Relaxed structures from a DFT study of Hf on Ga's site in GaAs (F-43m)

They can include metastable forms and reference structures, such as a clean host or a free molecule. Learned potentials proposed many of the starting structures, and made any amorphous part.

A periodic cell (As108Ga107Hf, net moment 1 μB), relaxed in HSE06:
216
Lattice="0 0 -17.0037 17.0042 0 0 0 -17.0043 0" pbc="T T T"
Hf 17 -17.001 -16.999
Ga 14.146 -14.145 -16.997
Ga 2.855 -2.856 -16.997
As 7.085 -15.587 -15.587
As 12.755 -15.591 -15.583
As 9.919 -12.753 -15.586
As 15.591 -12.754 -15.583
As 4.263 -12.74 -15.584
As 1.416 -9.919 -15.587
As 7.088 -9.915 -15.585
As 12.753 -9.918 -15.586
As 4.251 -7.085 -15.586
As 9.915 -7.088 -15.585
As 15.587 -7.085 -15.587
As 1.413 -4.251 -15.583
As 7.085 -4.251 -15.587
As 12.74 -4.263 -15.584
As 4.25 -1.413 -15.583
As 9.919 -1.416 -15.587
As 1.49 -15.517 -15.502
As 15.516 -1.492 -15.501
Ga 5.67 -14.172 -14.167
Ga 11.337 -14.171 -14.17
Ga 2.833 -11.333 -14.167
Ga 8.503 -11.336 -14.17
Ga 14.171 -11.336 -14.17
Ga 0 -8.502 -14.168
Ga 5.669 -8.501 -14.17
Ga 11.336 -8.503 -14.169
Ga 2.834 -5.668 -14.169
Ga 8.501 -5.668 -14.17
Ga 14.171 -5.671 -14.167
Ga 5.668 -2.833 -14.17
Ga 11.334 -2.833 -14.167
Ga 8.502 0 -14.169
Ga 2.869 -17 -14.124
Ga 0.006 -14.138 -14.125
Ga 17 -2.87 -14.123
Ga 14.139 -0.005 -14.125
As 9.918 -15.586 -12.752
As 7.086 -12.751 -12.754
As 12.753 -12.752 -12.753
As 4.254 -9.918 -12.753
As 9.918 -9.919 -12.753
As 15.586 -9.918 -12.752
As 1.418 -7.087 -12.752
As 7.085 -7.085 -12.753
As 12.75 -7.086 -12.753
As 4.251 -4.251 -12.753
As 9.918 -4.252 -12.754
As 7.086 -1.417 -12.752
As 4.277 -15.582 -12.72
As 15.584 -15.583 -12.74
As 1.422 -12.727 -12.721
As 15.582 -4.278 -12.719
As 1.419 -1.42 -12.74
As 12.728 -1.421 -12.722
Ga 11.32 -17.002 -11.319
Ga 2.838 -14.166 -11.324
Ga 8.503 -14.168 -11.337
Ga 14.167 -14.167 -11.33
Ga 5.67 -11.335 -11.336
Ga 11.335 -11.336 -11.337
Ga 17.002 -11.32 -11.318
Ga 2.837 -8.502 -11.337
Ga 8.502 -8.502 -11.336
Ga 14.168 -8.503 -11.337
Ga 0.003 -5.686 -11.317
Ga 5.669 -5.669 -11.337
Ga 11.334 -5.67 -11.336
Ga 2.837 -2.837 -11.33
Ga 8.502 -2.836 -11.337
Ga 14.166 -2.838 -11.324
Ga 0 0 -11.328
Ga 5.685 -0.003 -11.318
As 1.418 -15.586 -9.915
As 7.094 -15.584 -9.912
As 12.748 -15.585 -9.915
As 9.918 -12.751 -9.921
As 4.256 -12.748 -9.915
As 15.584 -12.748 -9.915
As 1.421 -9.911 -9.913
As 7.086 -9.918 -9.919
As 12.75 -9.918 -9.921
As 4.254 -7.086 -9.921
As 9.918 -7.086 -9.919
As 15.583 -7.094 -9.912
As 1.419 -4.255 -9.915
As 7.086 -4.253 -9.921
As 12.747 -4.256 -9.915
As 4.255 -1.419 -9.915
As 9.911 -1.421 -9.913
As 15.586 -1.418 -9.915
Ga 0 -14.166 -8.502
Ga 5.673 -14.167 -8.501
Ga 11.332 -14.167 -8.502
Ga 2.838 -11.333 -8.501
Ga 8.502 -11.335 -8.502
Ga 14.167 -11.332 -8.502
Ga 0.001 -8.503 -8.501
Ga 5.67 -8.502 -8.502
Ga 11.335 -8.502 -8.502
Ga 2.838 -5.672 -8.503
Ga 8.502 -5.669 -8.502
Ga 14.167 -5.672 -8.502
Ga 0 -2.838 -8.502
Ga 5.672 -2.837 -8.503
Ga 11.332 -2.837 -8.501
Ga 2.838 0 -8.502
Ga 8.503 -0.001 -8.501
Ga 14.167 0 -8.502
As 4.256 -15.585 -7.089
As 9.91 -15.583 -7.091
As 15.586 -15.586 -7.089
As 7.086 -12.751 -7.083
As 1.419 -12.748 -7.089
As 12.748 -12.748 -7.089
As 4.254 -9.918 -7.083
As 9.918 -9.918 -7.085
As 15.583 -9.911 -7.091
As 1.421 -7.093 -7.092
As 7.086 -7.086 -7.085
As 12.75 -7.086 -7.084
As 4.257 -4.256 -7.09
As 9.917 -4.253 -7.083
As 15.584 -4.256 -7.089
As 1.418 -1.418 -7.089
As 7.093 -1.421 -7.091
As 12.748 -1.419 -7.089
Ga 5.684 -17.002 -5.685
Ga 2.838 -14.167 -5.674
Ga 8.501 -14.168 -5.667
Ga 14.167 -14.167 -5.679
Ga 0.002 -11.319 -5.685
Ga 5.669 -11.336 -5.666
Ga 11.334 -11.335 -5.667
Ga 2.837 -8.502 -5.667
Ga 8.502 -8.502 -5.667
Ga 14.167 -8.502 -5.667
Ga 5.67 -5.67 -5.667
Ga 11.335 -5.669 -5.667
Ga 17.002 -5.685 -5.685
Ga 2.839 -2.838 -5.68
Ga 8.503 -2.836 -5.666
Ga 14.167 -2.838 -5.674
Ga 0 0 -5.675
Ga 11.32 -0.002 -5.685
As 1.421 -15.584 -4.264
As 7.086 -15.586 -4.252
As 12.728 -15.582 -4.282
As 4.251 -12.752 -4.251
As 9.918 -12.751 -4.251
As 15.581 -12.727 -4.282
As 1.418 -9.917 -4.253
As 7.085 -9.919 -4.251
As 12.75 -9.918 -4.251
As 4.253 -7.086 -4.251
As 9.918 -7.085 -4.251
As 15.586 -7.086 -4.253
As 1.422 -4.276 -4.284
As 7.085 -4.252 -4.25
As 12.752 -4.251 -4.252
As 4.275 -1.421 -4.283
As 9.917 -1.417 -4.252
As 15.584 -1.421 -4.265
Ga 14.137 -17.002 -2.88
Ga 17.001 -14.136 -2.88
Ga 0.006 -2.867 -2.878
Ga 2.866 -0.006 -2.877
Ga 5.668 -14.171 -2.834
Ga 11.333 -14.171 -2.836
Ga 2.834 -11.336 -2.834
Ga 8.501 -11.336 -2.834
Ga 14.171 -11.333 -2.836
Ga 0 -8.502 -2.835
Ga 5.669 -8.503 -2.834
Ga 11.335 -8.501 -2.834
Ga 2.833 -5.67 -2.837
Ga 8.503 -5.668 -2.834
Ga 14.171 -5.668 -2.834
Ga 5.67 -2.833 -2.836
Ga 11.336 -2.834 -2.834
Ga 8.502 0 -2.835
As 15.515 -15.515 -1.505
As 1.482 -1.483 -1.5
As 4.25 -15.591 -1.421
As 9.919 -15.588 -1.417
As 1.413 -12.753 -1.422
As 7.085 -12.753 -1.418
As 12.739 -12.739 -1.42
As 4.252 -9.918 -1.418
As 9.915 -9.915 -1.418
As 15.587 -9.919 -1.417
As 1.416 -7.085 -1.417
As 7.088 -7.088 -1.418
As 12.752 -7.085 -1.418
As 4.262 -4.263 -1.419
As 9.919 -4.251 -1.418
As 15.592 -4.251 -1.422
As 7.085 -1.416 -1.417
As 12.754 -1.413 -1.422
Ga 8.502 -14.17 0
Ga 2.858 -14.146 -0.009
Ga 0 -11.336 0
Ga 5.676 -11.328 -0.001
Ga 11.328 -11.328 0.001
Ga 2.835 -8.502 0
Ga 8.502 -8.502 0
Ga 14.169 -8.502 0
Ga 0 -5.668 0
Ga 5.675 -5.675 0.001
Ga 11.328 -5.676 -0.001
Ga 14.147 -2.859 -0.01
Ga 8.502 -2.835 0
Ga 5.668 0 0
Ga 11.338 0 0

A periodic cell (As108Ga107Hf, charge +1), relaxed in HSE06:
216
Lattice="0 0 -17.0037 17.0042 0 0 0 -17.0043 0" pbc="T T T"
Ga 16.96 -16.98 -16.961
Ga 14.16 -14.162 -16.997
Ga 2.81 -14.126 -16.96
Ga 11.336 -11.334 -17.001
Ga 16.996 -11.326 -16.997
Ga 2.834 -8.502 -17
Ga 8.505 -8.502 -17.001
Ga 14.168 -8.502 -17.001
Ga 5.676 -5.678 -16.996
Ga 11.336 -5.671 -17.001
Ga 2.855 -2.877 -16.96
Ga 8.512 -2.842 -16.996
Ga 5.712 -0.021 -16.96
Ga 11.336 0 -17
As 1.415 -15.585 -15.573
As 7.103 -15.582 -15.568
As 12.75 -15.586 -15.584
As 9.92 -12.751 -15.585
As 15.584 -12.75 -15.585
As 4.257 -12.735 -15.569
As 1.416 -9.916 -15.584
As 7.087 -9.918 -15.585
As 12.752 -9.918 -15.585
As 4.252 -7.088 -15.584
As 9.919 -7.085 -15.585
As 15.585 -7.086 -15.585
As 1.411 -4.269 -15.568
As 7.087 -4.253 -15.585
As 12.752 -4.253 -15.585
As 4.253 -1.419 -15.574
As 9.922 -1.418 -15.584
As 15.569 -1.422 -15.569
Ga 14.158 -17 -14.158
Ga 5.669 -14.17 -14.162
Ga 11.335 -14.168 -14.167
Ga 16.996 -14.162 -14.16
Ga 2.83 -11.324 -14.158
Ga 8.503 -11.335 -14.168
Ga 14.168 -11.334 -14.167
Ga 5.671 -8.502 -14.167
Ga 11.336 -8.502 -14.168
Ga 17.001 -8.501 -14.167
Ga 2.839 -5.681 -14.157
Ga 8.505 -5.671 -14.167
Ga 14.169 -5.669 -14.168
Ga -0.001 -2.835 -14.162
Ga 5.676 -2.842 -14.16
Ga 11.337 -2.837 -14.167
Ga 2.834 0 -14.157
Ga 8.515 -0.005 -14.157
As 15.584 -15.586 -12.75
As 7.087 -12.751 -12.752
As 12.752 -12.751 -12.753
As 1.415 -12.75 -12.75
As 9.919 -9.918 -12.753
As 15.585 -9.918 -12.753
As 7.087 -7.085 -12.752
As 12.752 -7.085 -12.753
As 9.919 -4.253 -12.753
As 15.585 -4.253 -12.752
As 4.252 -15.586 -12.749
As 9.923 -15.585 -12.749
As 4.254 -9.915 -12.749
As 1.415 -7.089 -12.749
As 4.252 -4.254 -12.75
As 1.416 -1.418 -12.749
As 7.088 -1.418 -12.75
As 12.749 -1.42 -12.749
Ga 2.834 -14.167 -11.336
Ga 8.505 -14.168 -11.336
Ga 14.167 -14.167 -11.335
Ga 5.671 -11.334 -11.336
Ga 11.336 -11.335 -11.336
Ga 17.001 -11.333 -11.335
Ga 2.834 -8.503 -11.335
Ga 8.504 -8.502 -11.336
Ga 14.168 -8.502 -11.336
Ga 5.671 -5.671 -11.336
Ga 11.336 -5.67 -11.336
Ga 17.001 -5.671 -11.337
Ga 2.834 -2.838 -11.336
Ga 8.505 -2.837 -11.336
Ga 14.168 -2.837 -11.336
Ga 5.672 0 -11.336
Ga 11.337 0 -11.335
Ga 17.001 0 -11.336
As 1.415 -15.586 -9.923
As 7.088 -15.586 -9.922
As 12.749 -15.585 -9.923
As 9.919 -12.751 -9.92
As 15.585 -12.751 -9.92
As 4.251 -12.75 -9.923
As 1.415 -9.915 -9.923
As 7.086 -9.918 -9.92
As 12.752 -9.918 -9.92
As 4.254 -7.089 -9.923
As 9.919 -7.085 -9.92
As 15.585 -7.085 -9.92
As 1.416 -4.254 -9.922
As 7.087 -4.253 -9.92
As 12.752 -4.252 -9.92
As 4.252 -1.418 -9.923
As 9.923 -1.42 -9.923
As 15.584 -1.417 -9.923
Ga 8.514 -17 -8.514
Ga -0.001 -14.169 -8.51
Ga 5.675 -14.162 -8.512
Ga 11.337 -14.167 -8.505
Ga 2.838 -11.325 -8.513
Ga 8.505 -11.334 -8.505
Ga 14.169 -11.335 -8.503
Ga 5.671 -8.502 -8.504
Ga 11.336 -8.502 -8.504
Ga 17.001 -8.503 -8.505
Ga 2.83 -5.68 -8.514
Ga 8.504 -5.669 -8.503
Ga 14.168 -5.671 -8.505
Ga 5.669 -2.835 -8.51
Ga 11.336 -2.837 -8.504
Ga 16.996 -2.841 -8.512
Ga 2.834 0 -8.515
Ga 14.159 -0.004 -8.513
As 4.252 -15.584 -7.099
As 9.922 -15.586 -7.089
As 15.57 -15.581 -7.102
As 7.087 -12.75 -7.088
As 12.752 -12.751 -7.088
As 1.41 -12.736 -7.102
As 4.251 -9.915 -7.088
As 9.919 -9.918 -7.087
As 15.585 -9.918 -7.088
As 1.415 -7.088 -7.089
As 7.087 -7.086 -7.087
As 12.752 -7.085 -7.087
As 4.256 -4.269 -7.103
As 9.92 -4.253 -7.087
As 15.584 -4.253 -7.088
As 1.414 -1.418 -7.099
As 7.102 -1.423 -7.103
As 12.749 -1.417 -7.088
Ga 5.711 -16.98 -5.712
Ga 8.512 -14.162 -5.676
Ga 14.162 -14.169 -5.669
Ga 2.855 -14.129 -5.71
Ga -0.001 -11.328 -5.669
Ga 5.675 -11.326 -5.676
Ga 11.337 -11.333 -5.671
Ga 2.834 -8.502 -5.672
Ga 8.505 -8.501 -5.671
Ga 14.167 -8.503 -5.671
Ga 5.669 -5.676 -5.669
Ga 11.335 -5.671 -5.671
Ga 16.996 -5.678 -5.676
Ga 2.81 -2.877 -5.712
Ga 8.51 -2.835 -5.668
Ga 14.16 -2.841 -5.676
Ga 11.336 0 -5.672
Ga 16.963 -0.021 -5.71
As 7.099 -15.585 -4.253
As 12.749 -15.586 -4.252
As 1.353 -15.523 -4.315
As 4.252 -12.739 -4.254
As 9.922 -12.75 -4.253
As 15.57 -12.736 -4.258
As 1.415 -9.915 -4.253
As 7.088 -9.916 -4.252
As 12.749 -9.915 -4.253
As 4.252 -7.089 -4.252
As 9.923 -7.089 -4.253
As 15.584 -7.088 -4.252
As 1.415 -4.265 -4.253
As 7.103 -4.269 -4.257
As 12.75 -4.254 -4.252
As 4.323 -1.489 -4.326
As 9.923 -1.418 -4.252
As 15.573 -1.418 -4.254
Ga 5.711 -14.126 -2.858
Ga 16.96 -2.877 -2.858
Ga 11.336 -14.167 -2.834
Ga 16.963 -14.129 -2.813
Ga 2.834 -11.324 -2.834
Ga 8.514 -11.324 -2.838
Ga 14.159 -11.325 -2.83
Ga 5.672 -8.502 -2.834
Ga 11.337 -8.503 -2.834
Ga 17.001 -8.502 -2.834
Ga 2.834 -5.681 -2.834
Ga 8.515 -5.681 -2.829
Ga 14.158 -5.68 -2.838
Ga 5.712 -2.878 -2.813
Ga 11.336 -2.838 -2.834
Hf 2.841 -0.007 -2.827
Ga 8.515 0 -2.834
Ga 14.158 0 -2.834
As 9.923 -15.586 -1.416
As 15.573 -15.584 -1.416
As 1.414 -12.739 -1.416
As 7.103 -12.735 -1.412
As 12.749 -12.75 -1.417
As 4.252 -9.915 -1.417
As 9.923 -9.915 -1.414
As 15.584 -9.915 -1.417
As 1.416 -7.089 -1.416
As 7.088 -7.088 -1.416
As 12.749 -7.089 -1.414
As 4.253 -4.264 -1.415
As 9.922 -4.254 -1.416
As 15.569 -4.269 -1.411
As 7.098 -1.419 -1.415
As 12.749 -1.418 -1.416
As 4.323 -15.512 -1.345
As 1.342 -1.489 -1.345
Ga 8.51 -14.17 0.001
Ga 5.669 -11.328 0.001
Ga -0.001 -5.676 0.001
Ga 14.162 -2.835 0.001

A periodic cell (As108Ga107Hf, charge +1), relaxed in HSE06:
216
Lattice="0 0 -17.0037 17.0042 0 0 0 -17.0043 0" pbc="T T T"
Ga 14.129 -14.129 -16.983
Ga 11.325 -11.325 -17
Ga 5.681 -5.681 -16.999
Ga 2.878 -2.878 -16.983
Hf 0.008 -0.007 -16.997
As 7.089 -15.586 -15.586
As 12.739 -15.584 -15.586
As 4.269 -12.735 -15.581
As 9.915 -12.75 -15.587
As 15.584 -12.739 -15.586
As 1.418 -9.915 -15.586
As 7.089 -9.915 -15.584
As 12.75 -9.916 -15.587
As 4.254 -7.088 -15.586
As 9.915 -7.089 -15.584
As 15.586 -7.089 -15.586
As 1.419 -4.264 -15.585
As 7.088 -4.254 -15.586
As 12.735 -4.269 -15.581
As 4.264 -1.419 -15.585
As 9.915 -1.418 -15.586
As 1.489 -15.512 -15.515
As 15.512 -1.489 -15.515
Ga 5.676 -14.17 -14.169
Ga 11.326 -14.163 -14.163
Ga 2.835 -11.328 -14.169
Ga 8.502 -11.334 -14.167
Ga 14.162 -11.326 -14.163
Ga 0 -8.502 -14.166
Ga 5.671 -8.503 -14.167
Ga 11.334 -8.502 -14.167
Ga 2.842 -5.678 -14.162
Ga 8.503 -5.671 -14.167
Ga 14.17 -5.676 -14.169
Ga 5.678 -2.842 -14.162
Ga 11.328 -2.835 -14.169
Ga 8.502 0 -14.166
Ga 14.126 -16.98 -14.127
Ga 16.98 -14.126 -14.126
Ga 0.021 -2.878 -14.126
Ga 2.878 -0.021 -14.126
As 9.916 -15.586 -12.75
As 7.086 -12.751 -12.751
As 12.751 -12.751 -12.751
As 4.253 -9.918 -12.751
As 9.918 -9.918 -12.751
As 15.586 -9.916 -12.75
As 1.418 -7.088 -12.75
As 7.086 -7.086 -12.751
As 12.751 -7.086 -12.751
As 4.253 -4.253 -12.751
As 9.918 -4.253 -12.751
As 7.088 -1.418 -12.75
As 4.27 -15.582 -12.735
As 15.585 -15.585 -12.739
As 1.423 -12.735 -12.735
As 15.582 -4.27 -12.735
As 1.419 -1.419 -12.74
As 12.735 -1.423 -12.735
Ga 11.324 -17 -11.324
Ga 2.835 -14.17 -11.328
Ga 8.502 -14.168 -11.333
Ga 14.163 -14.163 -11.326
Ga 5.67 -11.335 -11.334
Ga 11.334 -11.334 -11.333
Ga 17 -11.324 -11.324
Ga 2.837 -8.503 -11.333
Ga 8.502 -8.502 -11.334
Ga 14.168 -8.502 -11.333
Ga 0.005 -5.681 -11.323
Ga 5.671 -5.671 -11.333
Ga 11.335 -5.67 -11.334
Ga 2.842 -2.842 -11.326
Ga 8.503 -2.837 -11.333
Ga 14.17 -2.835 -11.328
Ga 0.001 -0.001 -11.323
Ga 5.681 -0.005 -11.323
As 1.418 -15.586 -9.915
As 7.089 -15.585 -9.915
As 12.75 -15.586 -9.916
As 4.253 -12.751 -9.918
As 9.918 -12.751 -9.919
As 15.586 -12.75 -9.916
As 1.42 -9.915 -9.915
As 7.085 -9.919 -9.919
As 12.751 -9.918 -9.919
As 4.253 -7.086 -9.919
As 9.918 -7.085 -9.919
As 15.585 -7.089 -9.915
As 1.418 -4.254 -9.916
As 7.086 -4.253 -9.919
As 12.751 -4.253 -9.918
As 4.254 -1.418 -9.916
As 9.915 -1.42 -9.915
As 15.586 -1.418 -9.915
Ga 0 -14.167 -8.502
Ga 5.671 -14.168 -8.503
Ga 11.333 -14.168 -8.501
Ga 2.837 -11.334 -8.502
Ga 8.502 -11.335 -8.502
Ga 14.167 -11.334 -8.501
Ga 0 -8.503 -8.501
Ga 5.67 -8.502 -8.502
Ga 11.335 -8.502 -8.502
Ga 2.837 -5.671 -8.502
Ga 8.502 -5.67 -8.502
Ga 14.168 -5.671 -8.503
Ga 0 -2.838 -8.502
Ga 5.671 -2.837 -8.502
Ga 11.334 -2.837 -8.502
Ga 2.838 0 -8.502
Ga 8.503 0 -8.501
Ga 14.167 0 -8.502
As 4.254 -15.586 -7.088
As 9.915 -15.585 -7.089
As 15.586 -15.586 -7.089
As 7.085 -12.751 -7.086
As 12.751 -12.751 -7.087
As 1.417 -12.75 -7.089
As 4.253 -9.918 -7.086
As 9.918 -9.918 -7.086
As 15.585 -9.915 -7.089
As 1.42 -7.089 -7.089
As 7.085 -7.085 -7.086
As 12.751 -7.085 -7.086
As 4.253 -4.253 -7.086
As 9.918 -4.253 -7.086
As 15.586 -4.254 -7.088
As 1.418 -1.418 -7.089
As 7.089 -1.42 -7.089
As 12.75 -1.417 -7.089
Ga 5.68 -17 -5.68
Ga 2.841 -14.163 -5.678
Ga 8.503 -14.168 -5.671
Ga 14.169 -14.169 -5.676
Ga 0.004 -11.325 -5.679
Ga 5.671 -11.334 -5.671
Ga 11.335 -11.335 -5.67
Ga 2.837 -8.502 -5.67
Ga 8.502 -8.502 -5.67
Ga 14.167 -8.503 -5.671
Ga 5.67 -5.67 -5.669
Ga 11.334 -5.671 -5.671
Ga 17 -5.68 -5.68
Ga 2.835 -2.835 -5.677
Ga 8.502 -2.837 -5.67
Ga 14.162 -2.841 -5.678
Ga 0 0 -5.681
Ga 11.325 -0.004 -5.679
As 1.418 -15.584 -4.265
As 7.088 -15.586 -4.255
As 12.736 -15.581 -4.268
As 4.253 -12.751 -4.254
As 9.918 -12.751 -4.254
As 15.581 -12.736 -4.268
As 1.417 -9.916 -4.255
As 7.085 -9.918 -4.253
As 12.751 -9.918 -4.254
As 4.253 -7.086 -4.253
As 9.918 -7.086 -4.253
As 15.586 -7.088 -4.255
As 1.423 -4.269 -4.269
As 7.086 -4.253 -4.253
As 12.751 -4.253 -4.254
As 4.269 -1.423 -4.269
As 9.916 -1.418 -4.254
As 15.584 -1.418 -4.265
Ga 2.877 -16.98 -2.878
Ga 0.021 -14.129 -2.876
Ga 16.98 -2.878 -2.878
Ga 14.129 -0.021 -2.876
Ga 5.678 -14.163 -2.842
Ga 11.328 -14.169 -2.835
Ga 2.841 -11.326 -2.842
Ga 8.503 -11.334 -2.837
Ga 14.169 -11.328 -2.835
Ga 0 -8.502 -2.838
Ga 5.671 -8.502 -2.837
Ga 11.333 -8.503 -2.837
Ga 2.835 -5.676 -2.835
Ga 8.502 -5.671 -2.837
Ga 14.163 -5.678 -2.842
Ga 5.676 -2.835 -2.835
Ga 11.326 -2.841 -2.842
Ga 8.502 0 -2.838
As 15.523 -15.524 -1.481
As 1.489 -1.489 -1.492
As 4.265 -15.585 -1.419
As 9.915 -15.586 -1.419
As 1.418 -12.739 -1.42
As 7.088 -12.75 -1.419
As 12.736 -12.736 -1.424
As 4.254 -9.916 -1.418
As 9.915 -9.915 -1.42
As 15.586 -9.915 -1.419
As 1.418 -7.089 -1.418
As 7.089 -7.089 -1.419
As 12.75 -7.088 -1.419
As 4.27 -4.27 -1.423
As 9.916 -4.254 -1.418
As 15.585 -4.265 -1.419
As 7.089 -1.418 -1.418
As 12.739 -1.418 -1.42
Ga 8.502 -14.167 0
Ga 2.877 -14.126 -0.024
Ga 0 -11.324 0
Ga 5.68 -11.325 -0.004
Ga 2.838 -8.502 0
Ga 8.503 -8.503 0
Ga 14.167 -8.502 0
Ga 0 -5.681 0
Ga 11.324 -5.68 -0.004
Ga 14.126 -2.877 -0.024
Ga 8.502 -2.838 0
Ga 5.681 0 0
Ga 11.324 0 0
